Relaxed surfaces of Y3Si4 (Cmcm)

Miller indices refer to the conventional cell with roughly a = 4.0 Å, b = 10.5 Å, c = 13.7 Å. A slab's termination, or an adsorbate's site, needn't be the most stable one. Unless it was free, the lattice is the bulk crystal's, which may come from another functional.

A (001) slab with Si4 beyond the crystal's formula (20 Si and 12 Y atoms), relaxed in r2SCAN:
32
Lattice="5.6305 0 0 2.7953 7.4711 0 0 0 31.9225" pbc="T T F"
Si 3.329 1.28 8.371
Si 3.805 3.523 9.413
Si 7.949 7.35 9.385
Y 0.966 2.446 10.24
Y 5.121 6.283 10.164
Si 2.198 5.114 10.392
Si 3.803 1.443 10.691
Si 2.304 0.847 12.432
Si 6.517 4.637 12.408
Y 3.763 3.605 12.501
Y 8.003 7.255 12.478
Si 3.68 1.428 14.393
Si 2.309 5.109 14.407
Y 6.53 2.472 14.599
Y 5.146 6.235 14.624
Si 8.013 7.303 15.473
Si 4.626 3.903 16.449
Y 3.313 1.264 17.323
Y 1.862 4.972 17.299
Si 6.164 2.308 17.53
Si 4.7 6.098 17.516
Y 0.45 0.131 19.422
Y 4.636 3.952 19.445
Si 1.909 2.888 19.49
Si 6.122 6.57 19.514
Si 6.04 2.292 21.231
Si 4.81 6.093 21.531
Y 3.247 1.29 21.682
Y 1.887 4.924 21.759
Si 0.408 0.213 22.51
Si 4.69 3.856 22.537
Si 6.514 2.456 23.552

A (114) slab (40 Si and 30 Y atoms), relaxed in r2SCAN:
70
Lattice="5.6305 0 0 0.0399 20.2704 0 0 0 26.8523" pbc="T T F"
Si 3.296 2.767 7.694
Si 1.119 10.169 7.84
Y 3.232 20.122 7.826
Y 4.83 5.394 8.281
Y 0.414 2.14 8.39
Si 0.979 7.861 8.449
Y 2.617 12.576 8.373
Y 3.902 9.205 8.523
Si 2.736 15.463 8.466
Si 0.463 19.495 8.456
Si 2.003 4.521 8.652
Si 4.464 17.572 8.791
Si 5.396 11.807 8.904
Y 5.485 14.772 9.175
Y 1.748 17.534 10.199
Si 1.74 0.216 10.273
Si 5.252 7.322 10.396
Si 0.453 4.223 10.626
Y 3.288 2.807 10.716
Y 1.156 9.818 10.813
Si 2.708 14.652 10.784
Y 2.46 6.426 10.91
Si 1.09 12.693 10.853
Y 4.544 19.752 11.044
Si 4.588 16.801 11.102
Si 0.433 1.911 11.367
Si 3.907 9.032 11.456
Y 3.936 11.984 11.619
Y 0.345 14.793 12.764
Si 0.337 17.768 12.837
Si 3.861 4.582 12.915
Y 1.747 0.072 13.28
Y 5.362 7.039 13.287
Si 5.26 9.94 13.306
Si 4.213 1.874 13.426
Si 1.418 12.01 13.426
Si 3.205 14.08 13.546
Y 1.049 3.677 13.573
Y 3.104 16.98 13.565
Si 4.605 19.437 13.938
Si 2.498 6.251 14.016
Y 2.49 9.226 14.088
Y 4.53 12.035 15.234
Si 4.559 14.987 15.397
Si 2.362 1.838 15.485
Y 3.922 4.268 15.809
Si 3.878 7.219 15.751
Y 0.375 17.593 15.942
Si 1.745 11.327 16
Y 1.679 14.201 16.04
Y 5.138 0.942 16.137
Si 0.127 9.367 16.068
Si 2.382 19.796 16.226
Si 3.214 16.697 16.456
Si 1.056 3.533 16.579
Y 1.088 6.485 16.654
Y 2.981 9.248 17.678
Si 3.07 12.212 17.949
Si 4.002 6.448 18.061
Si 0.832 19.498 18.201
Y 4.564 14.814 18.329
Si 2.372 4.524 18.397
Si 0.1 8.556 18.386
Si 1.856 16.158 18.403
Y 2.381 1.609 18.463
Y 0.219 11.443 18.479
Y 3.636 18.625 18.571
Y 5.234 3.898 19.027
Si 1.716 13.85 19.013
Si 5.13 0.982 19.158

A (010) slab (32 Si and 24 Y atoms), relaxed in r2SCAN:
56
Lattice="7.991 0 0 0 13.6976 0 0 0 25.8284" pbc="T T F"
Y 0 10.273 7.914
Y 3.995 10.273 8.015
Si 0 7.284 8.177
Si 0 13.262 8.177
Si 2.023 8.359 8.775
Si 5.968 8.359 8.775
Si 2.023 12.188 8.775
Si 5.968 12.188 8.775
Y 1.899 1.349 9.589
Y 6.092 1.349 9.589
Y 1.899 5.5 9.589
Y 6.092 5.5 9.589
Si 3.995 3.424 10.125
Si 0 3.424 10.266
Si 1.986 10.273 10.277
Si 6.005 10.273 10.277
Y 0 8.23 11.06
Y 3.995 8.208 11.06
Y 0 12.316 11.06
Y 3.995 12.339 11.06
Si 3.995 1.478 11.654
Si 3.995 5.371 11.654
Si 0 1.451 11.788
Si 0 5.397 11.788
Y 2.018 3.424 12.548
Y 5.973 3.424 12.548
Si 1.971 0 12.914
Si 6.02 0 12.914
Si 1.971 6.849 12.914
Si 6.02 6.849 12.914
Y 2.018 10.273 13.28
Y 5.973 10.273 13.28
Si 0 8.3 14.041
Si 0 12.246 14.041
Si 3.995 8.327 14.174
Si 3.995 12.219 14.174
Y 0 1.381 14.769
Y 3.995 1.359 14.768
Y 0 5.467 14.769
Y 3.995 5.49 14.768
Si 1.986 3.424 15.551
Si 6.005 3.424 15.551
Si 0 10.273 15.563
Si 3.995 10.273 15.704
Y 1.899 8.198 16.239
Y 6.092 8.198 16.239
Y 1.899 12.349 16.239
Y 6.092 12.349 16.239
Si 2.023 1.51 17.054
Si 5.968 1.51 17.054
Si 2.023 5.339 17.054
Si 5.968 5.339 17.054
Si 0 0.435 17.652
Si 0 6.414 17.652
Y 3.995 3.424 17.813
Y 0 3.424 17.915

A (113) slab (64 Si and 48 Y atoms), relaxed in r2SCAN:
112
Lattice="5.6305 0 0 -2.7554 35.3955 0 0 0 26.8648" pbc="T T F"
Si 2.311 15.576 7.787
Si 0.902 10.32 8.102
Si 1.613 33.401 8.12
Si -2.495 35.319 8.122
Y 2.364 12.768 8.224
Si -0.138 28.057 8.228
Y 1.396 30.505 8.399
Y -0.496 15.11 8.683
Si -0.456 12.108 8.918
Y -1.298 32.756 8.868
Y 3.714 9.488 8.958
Y 2.624 27.214 9.036
Si -1.475 29.825 9.041
Si 3.302 3.151 9.088
Si 0.807 8.175 9.098
Si 1.985 20.86 9.065
Si -0.318 25.879 9.184
Y 3.213 0.294 9.435
Y 4.807 5.715 9.361
Y 1.917 17.932 9.354
Y 3.516 23.482 9.355
Y 0.443 2.462 9.764
Si 1.994 4.945 9.822
Y -0.853 20.288 9.786
Si 0.708 22.694 9.839
Si 2.38 15.084 10.151
Si -0.871 17.463 10.265
Si -2.297 34.969 10.488
Si 1.592 32.997 10.619
Si 0.841 13.264 10.694
Si -0.093 31.005 10.824
Si -0.536 7.953 11.112
Y 0.988 10.452 11.107
Si -1.716 25.641 11.198
Y -0.144 28.154 11.227
Y 3.711 12.727 11.556
Y 2.714 30.378 11.68
Si 0.496 4.747 11.756
Y 2.32 7.124 11.778
Si -0.831 22.522 11.773
Y 1.09 24.828 11.837
Si 3.751 9.784 11.874
Si 0.477 18.55 11.918
Si 1.869 0.834 12.003
Si 2.581 27.467 11.973
Y 3.331 3.5 12.094
Y 1.984 21.228 12.089
Y 0.323 15.626 12.297
Y -0.897 33.305 12.438
Y 3.201 17.847 12.707
Si 0.482 2.598 12.823
Si -0.884 20.318 12.774
Y 4.61 0.142 12.855
Si 3.162 15.032 13.233
Si 1.203 12.923 13.34
Si 1.967 32.673 13.303
Si 0.255 30.709 13.524
Si -0.509 10.959 13.562
Si -1.704 28.6 13.632
Si 3.731 5.638 14.042
Y -0.397 8.094 14.01
Si 2.341 23.313 14.091
Y -1.744 25.785 14.157
Y 2.355 10.326 14.427
Y 1.134 28.006 14.567
Y 0.882 4.736 14.771
Y -0.527 22.404 14.776
Si 2.344 7.402 14.862
Si -1.124 16.164 14.892
Si 0.98 25.081 14.947
Y 0.368 18.804 15.028
Si -2.293 33.848 14.991
Y 1.892 1.112 15.086
Si 3.717 3.489 15.109
Si 2.289 21.11 15.092
Y 4.375 13.254 15.185
Y -2.253 30.905 15.309
Y 1.601 15.478 15.638
Si 3.173 17.991 15.667
Si 4.749 0.283 15.753
Y 0.47 33.18 15.758
Si 1.551 12.627 16.041
Si -0.135 10.635 16.246
Si 0.617 30.367 16.171
Si 3.754 8.663 16.377
Si 2.328 26.168 16.6
Si -0.923 28.548 16.714
Si 2.219 3.291 17.042
Si 0.749 20.938 17.026
Y 3.77 5.774 17.1
Y 2.31 23.343 17.079
Y 1 7.942 17.43
Y 5.037 2.521 17.504
Y 3.572 20.15 17.51
Y -0.459 25.699 17.511
Si 1.775 17.753 17.681
Si 3.406 0.061 17.767
Si 0.911 5.085 17.776
Si 2.932 13.807 17.824
Y -1.166 16.417 17.829
Si -0.527 22.771 17.8
Si 1.914 31.524 17.947
Y -2.256 34.144 17.907
Y 2.755 10.876 17.996
Y 1.954 28.522 18.181
Y 0.061 13.127 18.466
Si 1.596 15.575 18.637
Y -0.906 30.864 18.64
Si 3.953 8.313 18.743
Si -0.155 10.23 18.745
Si 0.556 33.312 18.763
Si -0.853 28.055 19.078

A (001) slab (8 Si and 6 Y atoms), relaxed in r2SCAN with the first 5 atoms held:
14
Lattice="3.9955 0 0 1.9977 5.2642 0 0 0 27.6505" pbc="T T F"
Si 3.995 4.146 13.036
Y 1.998 1.912 13.152
Si 0 0 14.499
Y 3.995 3.352 15.846
Si 1.998 1.118 15.961
Si 1.998 4.983 8.063
Y 1.998 1.905 8.913
Si 3.995 4.111 9.056
Si 3.995 2.711 11.03
Y 1.998 5.011 11.149
Y 3.995 0.292 17.911
Si 1.998 2.581 17.978
Si 1.998 1.162 19.912
Y 3.995 3.282 19.958

A (115) slab (40 Si and 30 Y atoms), relaxed in r2SCAN with the first 27 atoms held:
70
Lattice="5.6305 0 0 1.4575 23.162 0 0 0 27.1848" pbc="T T F"
Si 0.337 1.359 11.543
Y 2.497 5.806 11.766
Y 1.181 9.16 11.882
Y 1.756 16.975 12.068
Si 1.081 12.074 12.178
Si 3.935 8.317 12.5
Si 2.835 14.125 12.488
Si 1.736 19.933 12.475
Si 4.59 16.176 12.797
Y 3.914 11.275 12.907
Y 4.489 19.09 13.093
Y 3.174 22.444 13.209
Si 3.876 3.729 13.433
Si 4.213 1.038 13.592
Si 6.007 21.509 13.752
Y 1.079 2.794 13.975
Y 5.394 6.148 14.092
Y 5.969 13.963 14.277
Si 5.294 9.062 14.388
Si 2.517 5.305 14.71
Si 1.418 11.113 14.697
Si 5.949 16.92 14.684
Si 3.172 13.164 15.006
Y 2.497 8.263 15.117
Y 3.072 16.078 15.302
Y 1.756 19.432 15.419
Si 2.459 0.717 15.642
Y 4.667 23.055 7.772
Si 3.282 2.695 8.003
Si 1.944 22.158 8.307
Y 0.421 1.93 8.643
Y 4.79 5.149 8.906
Si 1.13 9.836 8.98
Si 1.962 4.287 9.209
Si 1.01 7.477 9.375
Y 3.932 8.816 9.596
Y 2.621 12.184 9.727
Y 3.1 19.885 9.892
Si 5.396 11.366 10.198
Si 2.734 15.032 10.18
Si 3.219 22.867 10.228
Si 4.46 17.168 10.615
Si 6.017 19.15 10.592
Y 5.496 14.314 10.726
Y 5.982 22.068 10.891
Y 3.223 2.275 10.997
Si 0.398 3.746 11.145
Si 5.283 6.725 11.26
Si 4.599 18.527 15.934
Si 3.872 21.494 16.044
Y 3.962 3.122 16.222
Y 6.679 22.982 16.164
Y 4.38 10.929 16.462
Si 3.835 6.115 16.597
Si 5.466 8.121 16.621
Si 1.135 2.372 16.91
Si 1.51 10.197 17.009
Si 4.49 13.877 16.995
Y 1.077 5.351 17.379
Y 1.631 13.058 17.456
Y 5.95 16.429 17.592
Si 3.244 17.783 17.809
Si 2.308 21.02 17.988
Si 3.118 15.415 18.2
Y 5.125 20.124 18.286
Y 2.432 0.194 18.536
Si 3.981 4.913 18.636
Si 2.404 3.148 18.866
Si 6.633 22.663 19.146
Y 5.271 2.4 19.377

A (115) slab (64 Si and 48 Y atoms), relaxed in r2SCAN with the first 25 atoms held:
112
Lattice="5.6305 0 0 1.4575 23.162 0 0 0 33.8121" pbc="T T F"
Si 3.172 13.164 15.006
Y 2.497 8.263 15.117
Y 3.072 16.078 15.302
Y 1.756 19.432 15.419
Si 2.459 0.717 15.642
Si 4.253 21.188 15.802
Si 4.59 18.497 15.961
Y 6.75 22.943 16.184
Y 3.976 3.135 16.301
Y 4.551 10.95 16.486
Si 3.876 6.049 16.597
Si 1.099 2.293 16.919
Si 5.631 8.1 16.906
Si 4.531 13.908 16.893
Si 1.754 10.152 17.215
Y 1.079 5.251 17.326
Y 1.654 13.066 17.511
Y 5.969 16.42 17.628
Si 2.499 20.866 17.851
Si 2.835 18.175 18.011
Si 3.172 15.484 18.17
Y 5.332 19.931 18.394
Y 2.559 0.123 18.51
Y 3.134 7.938 18.696
Si 2.459 3.037 18.806
Y 4.836 22.948 7.72
Si 3.469 2.589 7.964
Si 2.105 22.07 8.253
Y 0.611 1.839 8.558
Y 4.97 5.094 8.906
Si 1.132 9.866 8.966
Si 2.157 4.2 9.13
Si 1 7.529 9.364
Y 3.914 8.839 9.579
Y 2.616 12.21 9.721
Y 3.158 19.813 9.894
Si 2.709 15.069 10.053
Si 5.395 11.382 10.176
Si 3.387 22.781 10.173
Si 6.042 19.123 10.578
Y 5.469 14.314 10.717
Si 4.467 17.159 10.652
Y 6.115 22.018 10.853
Y 3.43 2.228 10.977
Si 0.632 3.574 11.004
Si 5.274 6.77 11.242
Si 0.584 1.221 11.465
Y 2.488 5.798 11.626
Y 1.164 9.213 11.902
Y 1.723 16.954 12.005
Si 1.083 12.064 12.203
Si 2.661 14.017 12.254
Si 3.915 8.343 12.47
Si 1.745 19.889 12.471
Si 4.549 16.134 12.844
Y 3.933 11.275 12.894
Y 4.51 19.089 13.12
Y 3.268 22.397 13.203
Si 3.89 3.762 13.428
Si 6.074 21.514 13.732
Si 4.023 1.254 13.768
Y 1.085 2.746 13.907
Y 5.369 6.167 14.102
Y 5.962 13.962 14.292
Si 5.277 9.061 14.391
Si 5.936 16.927 14.647
Si 2.492 5.289 14.68
Si 1.527 11.169 14.798
Si 4.114 5.035 19.03
Si 3.144 10.906 19.133
Si 6.777 22.436 19.155
Si 5.984 7.144 19.426
Y 5.303 2.235 19.518
Y 5.897 10.035 19.714
Y 4.552 13.439 19.887
Si 6.664 17.868 20.04
Si 1.595 14.981 20.059
Si 1.746 12.437 20.386
Y 3.847 16.96 20.59
Y 2.572 20.267 20.691
Y 1.687 4.933 20.916
Si 1.061 0.048 20.982
Si 1.718 7.868 21.348
Si 5.314 19.444 21.361
Si 2.932 2.174 21.501
Si 4.532 4.136 21.605
Y 5.346 22.399 21.774
Y 4.469 6.998 21.917
Y 3.164 10.415 22.199
Si 5.129 14.961 22.311
Si 5.999 9.45 22.583
Si 5.059 12.625 22.809
Y 2.278 13.984 22.808
Y 6.705 17.291 22.86
Y 0.134 1.89 23.085
Si 6.643 20.263 23.221
Si 2.648 22.251 23.225
Si 5.862 4.82 23.635
Si 3.84 16.567 23.578
Si 2.892 1.124 23.719
Y 3.854 19.532 24.007
Y 3.008 3.994 24.087
Y 1.719 7.37 24.241
Si 4.64 8.694 24.455
Si 3.53 12.057 24.694
Si 4.503 6.344 24.843
Y 0.726 11.132 24.92
Y 5.126 14.404 25.23
Si 6.731 19.103 25.273
Si 5.14 17.347 25.516
Si 2.238 13.711 25.815
Y 2.368 16.604 26.039

A (010) slab with CO added as an adsorbate (1 C, 1 O, 32 Si and 24 Y atoms), relaxed in RPBE with the first 36 atoms held:
58
Lattice="8.0176 0 0 0 13.8444 0 0 0 25.9065" pbc="T T F"
Y 0 10.383 6.684
Y 4.009 10.383 6.772
Si 0 7.355 6.907
Si 0 13.411 6.907
Si 2.037 8.447 7.528
Si 5.98 8.447 7.528
Si 2.037 12.32 7.528
Si 5.98 12.32 7.528
Y 1.908 1.355 8.366
Y 6.109 1.355 8.366
Y 1.908 5.567 8.366
Y 6.109 5.567 8.366
Si 4.009 3.461 8.885
Si 0 3.461 9.023
Si 1.992 10.383 9.055
Si 6.026 10.383 9.055
Y 0 8.315 9.83
Y 4.009 8.292 9.831
Y 0 12.452 9.83
Y 4.009 12.474 9.831
Si 4.009 1.492 10.448
Si 4.009 5.43 10.448
Si 0 1.467 10.573
Si 0 5.456 10.573
Y 2.024 3.461 11.337
Y 5.994 3.461 11.337
Si 1.985 0 11.703
Si 6.032 0 11.703
Si 1.985 6.922 11.703
Si 6.032 6.922 11.703
Y 2.024 10.383 12.07
Y 5.994 10.383 12.07
Si 0 8.389 12.833
Si 0 12.378 12.833
Si 4.009 8.414 12.958
Si 4.009 12.352 12.958
Y 4.018 1.375 13.582
Y 8.002 1.398 13.562
Y 4.017 5.547 13.582
Y 8.002 5.524 13.563
Si 1.975 3.461 14.329
Si 6.034 3.461 14.368
Si 8.014 10.383 14.382
Si 4.014 10.383 14.52
Y 1.911 8.288 15.043
Y 6.109 8.279 15.046
Y 1.911 12.479 15.043
Y 6.109 12.487 15.046
Si 2.034 1.495 15.795
Si 2.034 5.426 15.796
Si 5.99 1.525 15.881
Si 5.989 5.397 15.881
Si 0.019 0.434 16.495
Si 0.018 6.488 16.494
Y 3.957 3.46 16.728
Y 0.067 3.46 16.791
C 1.889 3.442 18.343
O 2.941 3.44 18.937

A (001) slab with H added as an adsorbate (1 H, 16 Si and 12 Y atoms), relaxed in RPBE with the first 23 atoms held:
29
Lattice="5.6694 0 0 -2.8346 7.4998 0 0 0 29.1444" pbc="T T F"
Si 0.239 0.079 6.92
Y 3.167 1.065 7.673
Si 0.422 2.316 7.79
Y 1.695 5.027 7.81
Si -1.067 5.992 7.835
Si 1.773 2.762 9.786
Y -1.131 3.836 9.847
Si 0.261 6.565 9.849
Y 0.255 0.119 9.932
Si 0.336 2.318 11.849
Y 1.755 4.943 11.937
Si -1.058 5.981 11.864
Y 3.149 1.185 11.974
Si 0.17 0.07 13.116
Si 4.082 3.68 13.528
Y 1.103 2.565 14.67
Y -0.337 6.307 14.708
Si 3.916 1.432 14.795
Si 2.475 5.268 14.78
Y 3.998 3.631 16.712
Si 1.156 4.685 16.795
Y 2.549 7.413 16.797
Si 2.479 0.988 16.858
H 0.854 0.359 18.725
Si 2.404 5.226 18.81
Y -0.375 6.257 18.817
Si 3.796 1.429 18.851
Y 1.036 2.576 18.966
Si 3.969 3.661 19.732

A (001) slab with H added as an adsorbate (1 H, 16 Si and 12 Y atoms), relaxed in RPBE with the first 23 atoms held:
29
Lattice="5.6694 0 0 -2.8346 7.4998 0 0 0 29.1444" pbc="T T F"
Si 0.239 0.079 6.92
Y 3.167 1.065 7.673
Si 0.422 2.316 7.79
Y 1.695 5.027 7.81
Si -1.067 5.992 7.835
Si 1.773 2.762 9.786
Y -1.131 3.836 9.847
Si 0.261 6.565 9.849
Y 0.255 0.119 9.932
Si 0.336 2.318 11.849
Y 1.755 4.943 11.937
Si -1.058 5.981 11.864
Y 3.149 1.185 11.974
Si 0.17 0.07 13.116
Si 4.082 3.68 13.528
Y 1.103 2.565 14.67
Y -0.337 6.307 14.708
Si 3.916 1.432 14.795
Si 2.475 5.268 14.78
Y 3.998 3.631 16.712
Si 1.156 4.685 16.795
Y 2.549 7.413 16.797
Si 2.479 0.988 16.858
Si 3.941 1.474 18.743
Si 2.428 5.223 18.809
Y -0.347 6.35 18.994
Y 1.134 2.506 19.09
Si 4.008 3.661 19.73
H 1.373 0.493 19.93

A (001) slab with H added as an adsorbate (1 H, 16 Si and 12 Y atoms), relaxed in RPBE with the first 23 atoms held:
29
Lattice="5.6694 0 0 -2.8346 7.4998 0 0 0 29.1444" pbc="T T F"
Si 0.239 0.079 6.92
Y 3.167 1.065 7.673
Si 0.422 2.316 7.79
Y 1.695 5.027 7.81
Si -1.067 5.992 7.835
Si 1.773 2.762 9.786
Y -1.131 3.836 9.847
Si 0.261 6.565 9.849
Y 0.255 0.119 9.932
Si 0.336 2.318 11.849
Y 1.755 4.943 11.937
Si -1.058 5.981 11.864
Y 3.149 1.185 11.974
Si 0.17 0.07 13.116
Si 4.082 3.68 13.528
Y 1.103 2.565 14.67
Y -0.337 6.307 14.708
Si 3.916 1.432 14.795
Si 2.475 5.268 14.78
Y 3.998 3.631 16.712
Si 1.156 4.685 16.795
Y 2.549 7.413 16.797
Si 2.479 0.988 16.858
Si 3.914 1.399 18.832
Si 2.499 5.297 18.772
Y -0.268 6.246 18.848
Y 1.109 2.656 18.926
Si 3.997 3.641 19.794
H 3.192 3.402 21.069

A (001) slab with OH added as an adsorbate (1 H, 1 O, 16 Si and 12 Y atoms), relaxed in RPBE with the first 23 atoms held:
30
Lattice="5.6694 0 0 -2.8346 7.4998 0 0 0 29.1444" pbc="T T F"
Si 0.239 0.079 6.92
Y 3.167 1.065 7.673
Si 0.422 2.316 7.79
Y 1.695 5.027 7.81
Si -1.067 5.992 7.835
Si 1.773 2.762 9.786
Y -1.131 3.836 9.847
Si 0.261 6.565 9.849
Y 0.255 0.119 9.932
Si 0.336 2.318 11.849
Y 1.755 4.943 11.937
Si -1.058 5.981 11.864
Y 3.149 1.185 11.974
Si 0.17 0.07 13.116
Si 4.082 3.68 13.528
Y 1.103 2.565 14.67
Y -0.337 6.307 14.708
Si 3.916 1.432 14.795
Si 2.475 5.268 14.78
Y 3.998 3.631 16.712
Si 1.156 4.685 16.795
Y 2.549 7.413 16.797
Si 2.479 0.988 16.858
Si 3.966 1.495 18.705
Si 2.406 5.2 18.811
Y -0.373 6.392 19.085
Y 1.152 2.436 19.197
Si 4.005 3.655 19.736
O 1.321 0.445 20.346
H 0.443 0.098 20.588

A (010) slab with H added as an adsorbate (1 H, 32 Si and 24 Y atoms), relaxed in RPBE with the first 36 atoms held:
57
Lattice="8.0176 0 0 0 13.8444 0 0 0 25.9065" pbc="T T F"
Y 0 10.383 6.684
Y 4.009 10.383 6.772
Si 0 7.355 6.907
Si 0 13.411 6.907
Si 2.037 8.447 7.528
Si 5.98 8.447 7.528
Si 2.037 12.32 7.528
Si 5.98 12.32 7.528
Y 1.908 1.355 8.366
Y 6.109 1.355 8.366
Y 1.908 5.567 8.366
Y 6.109 5.567 8.366
Si 4.009 3.461 8.885
Si 0 3.461 9.023
Si 1.992 10.383 9.055
Si 6.026 10.383 9.055
Y 0 8.315 9.83
Y 4.009 8.292 9.831
Y 0 12.452 9.83
Y 4.009 12.474 9.831
Si 4.009 1.492 10.448
Si 4.009 5.43 10.448
Si 0 1.467 10.573
Si 0 5.456 10.573
Y 2.024 3.461 11.337
Y 5.994 3.461 11.337
Si 1.985 0 11.703
Si 6.032 0 11.703
Si 1.985 6.922 11.703
Si 6.032 6.922 11.703
Y 2.024 10.383 12.07
Y 5.994 10.383 12.07
Si 0 8.389 12.833
Si 0 12.378 12.833
Si 4.009 8.414 12.958
Si 4.009 12.352 12.958
Y 0.026 1.394 13.57
Y 3.99 1.377 13.571
Y 0.026 5.528 13.57
Y 3.99 5.545 13.571
Si 6.066 3.461 14.348
Si 2.001 3.461 14.436
Si 0.013 10.383 14.379
Si 3.994 10.383 14.526
Y 6.111 8.298 15.046
Y 6.111 12.469 15.046
Y 1.905 8.265 15.054
Y 1.905 12.502 15.054
Si 5.965 1.466 15.727
Si 5.965 5.456 15.727
Si 2.031 1.555 15.964
Si 2.031 5.367 15.964
Si 7.983 0.448 16.5
Si 7.983 6.475 16.5
Y 4.166 3.461 16.828
Y 7.831 3.461 16.868
H 5.945 3.461 18.129

A (010) slab with H added as an adsorbate (1 H, 32 Si and 24 Y atoms), relaxed in RPBE with the first 36 atoms held:
57
Lattice="8.0176 0 0 0 13.8444 0 0 0 25.9065" pbc="T T F"
Y 0 10.383 6.684
Y 4.009 10.383 6.772
Si 0 7.355 6.907
Si 0 13.411 6.907
Si 2.037 8.447 7.528
Si 5.98 8.447 7.528
Si 2.037 12.32 7.528
Si 5.98 12.32 7.528
Y 1.908 1.355 8.366
Y 6.109 1.355 8.366
Y 1.908 5.567 8.366
Y 6.109 5.567 8.366
Si 4.009 3.461 8.885
Si 0 3.461 9.023
Si 1.992 10.383 9.055
Si 6.026 10.383 9.055
Y 0 8.315 9.83
Y 4.009 8.292 9.831
Y 0 12.452 9.83
Y 4.009 12.474 9.831
Si 4.009 1.492 10.448
Si 4.009 5.43 10.448
Si 0 1.467 10.573
Si 0 5.456 10.573
Y 2.024 3.461 11.337
Y 5.994 3.461 11.337
Si 1.985 0 11.703
Si 6.032 0 11.703
Si 1.985 6.922 11.703
Si 6.032 6.922 11.703
Y 2.024 10.383 12.07
Y 5.994 10.383 12.07
Si 0 8.389 12.833
Si 0 12.378 12.833
Si 4.009 8.414 12.958
Si 4.009 12.352 12.958
Y 4.009 5.554 13.548
Y 0 1.386 13.574
Y 4.009 1.366 13.575
Y 0 5.51 13.568
Si 1.991 3.461 14.348
Si 6.026 3.461 14.348
Si 0 10.38 14.389
Si 4.009 10.384 14.533
Y 1.929 8.289 15.043
Y 6.088 8.289 15.043
Y 1.907 12.492 15.039
Y 6.111 12.492 15.039
Si 2.084 5.432 15.804
Si 5.933 5.432 15.804
Si 2.024 1.529 15.888
Si 5.994 1.529 15.888
Si 0 0.427 16.518
Si 0 6.474 16.544
Y 4.009 3.471 16.622
Y 0 3.479 16.717
H 0 5.686 17.901

A (010) slab with H added as an adsorbate (1 H, 32 Si and 24 Y atoms), relaxed in RPBE with the first 36 atoms held:
57
Lattice="8.0176 0 0 0 13.8444 0 0 0 25.9065" pbc="T T F"
Y 0 10.383 6.684
Y 4.009 10.383 6.772
Si 0 7.355 6.907
Si 0 13.411 6.907
Si 2.037 8.447 7.528
Si 5.98 8.447 7.528
Si 2.037 12.32 7.528
Si 5.98 12.32 7.528
Y 1.908 1.355 8.366
Y 6.109 1.355 8.366
Y 1.908 5.567 8.366
Y 6.109 5.567 8.366
Si 4.009 3.461 8.885
Si 0 3.461 9.023
Si 1.992 10.383 9.055
Si 6.026 10.383 9.055
Y 0 8.315 9.83
Y 4.009 8.292 9.831
Y 0 12.452 9.83
Y 4.009 12.474 9.831
Si 4.009 1.492 10.448
Si 4.009 5.43 10.448
Si 0 1.467 10.573
Si 0 5.456 10.573
Y 2.024 3.461 11.337
Y 5.994 3.461 11.337
Si 1.985 0 11.703
Si 6.032 0 11.703
Si 1.985 6.922 11.703
Si 6.032 6.922 11.703
Y 2.024 10.383 12.07
Y 5.994 10.383 12.07
Si 0 8.389 12.833
Si 0 12.378 12.833
Si 4.009 8.414 12.958
Si 4.009 12.352 12.958
Y 0 1.401 13.567
Y 4.009 1.378 13.58
Y 0 5.521 13.567
Y 4.009 5.544 13.58
Si 1.976 3.461 14.364
Si 6.042 3.461 14.364
Si 0 10.384 14.382
Si 4.009 10.384 14.519
Y 1.908 8.277 15.051
Y 6.11 8.277 15.051
Y 1.908 12.49 15.052
Y 6.11 12.49 15.052
Si 2.044 1.533 15.856
Si 5.974 1.533 15.856
Si 2.043 5.389 15.855
Si 5.974 5.389 15.855
Si 0 0.456 16.47
Si 0 6.466 16.47
Y 0 3.461 16.769
Y 4.009 3.462 16.941
H 4.009 3.461 18.972

A (010) slab with OH added as an adsorbate (1 H, 1 O, 32 Si and 24 Y atoms), relaxed in RPBE with the first 36 atoms held:
58
Lattice="8.0176 0 0 0 13.8444 0 0 0 25.9065" pbc="T T F"
Y 0 10.383 6.684
Y 4.009 10.383 6.772
Si 0 7.355 6.907
Si 0 13.411 6.907
Si 2.037 8.447 7.528
Si 5.98 8.447 7.528
Si 2.037 12.32 7.528
Si 5.98 12.32 7.528
Y 1.908 1.355 8.366
Y 6.109 1.355 8.366
Y 1.908 5.567 8.366
Y 6.109 5.567 8.366
Si 4.009 3.461 8.885
Si 0 3.461 9.023
Si 1.992 10.383 9.055
Si 6.026 10.383 9.055
Y 0 8.315 9.83
Y 4.009 8.292 9.831
Y 0 12.452 9.83
Y 4.009 12.474 9.831
Si 4.009 1.492 10.448
Si 4.009 5.43 10.448
Si 0 1.467 10.573
Si 0 5.456 10.573
Y 2.024 3.461 11.337
Y 5.994 3.461 11.337
Si 1.985 0 11.703
Si 6.032 0 11.703
Si 1.985 6.922 11.703
Si 6.032 6.922 11.703
Y 2.024 10.383 12.07
Y 5.994 10.383 12.07
Si 0 8.389 12.833
Si 0 12.378 12.833
Si 4.009 8.414 12.958
Si 4.009 12.352 12.958
Y 0.028 1.394 13.574
Y 3.989 1.379 13.572
Y 0.029 5.53 13.574
Y 3.985 5.543 13.564
Si 6.066 3.46 14.338
Si 0.017 10.383 14.379
Si 2.001 3.458 14.452
Si 3.993 10.382 14.526
Y 6.112 8.303 15.046
Y 6.112 12.465 15.047
Y 1.904 8.255 15.055
Y 1.908 12.505 15.054
Si 5.958 1.466 15.725
Si 5.96 5.47 15.688
Si 2.038 1.559 15.984
Si 2.034 5.359 15.971
Si 7.985 0.446 16.491
Si 7.973 6.456 16.526
Y 4.2 3.467 16.88
Y 7.791 3.457 16.914
O 5.916 3.537 18.398
H 5.947 4.302 18.997
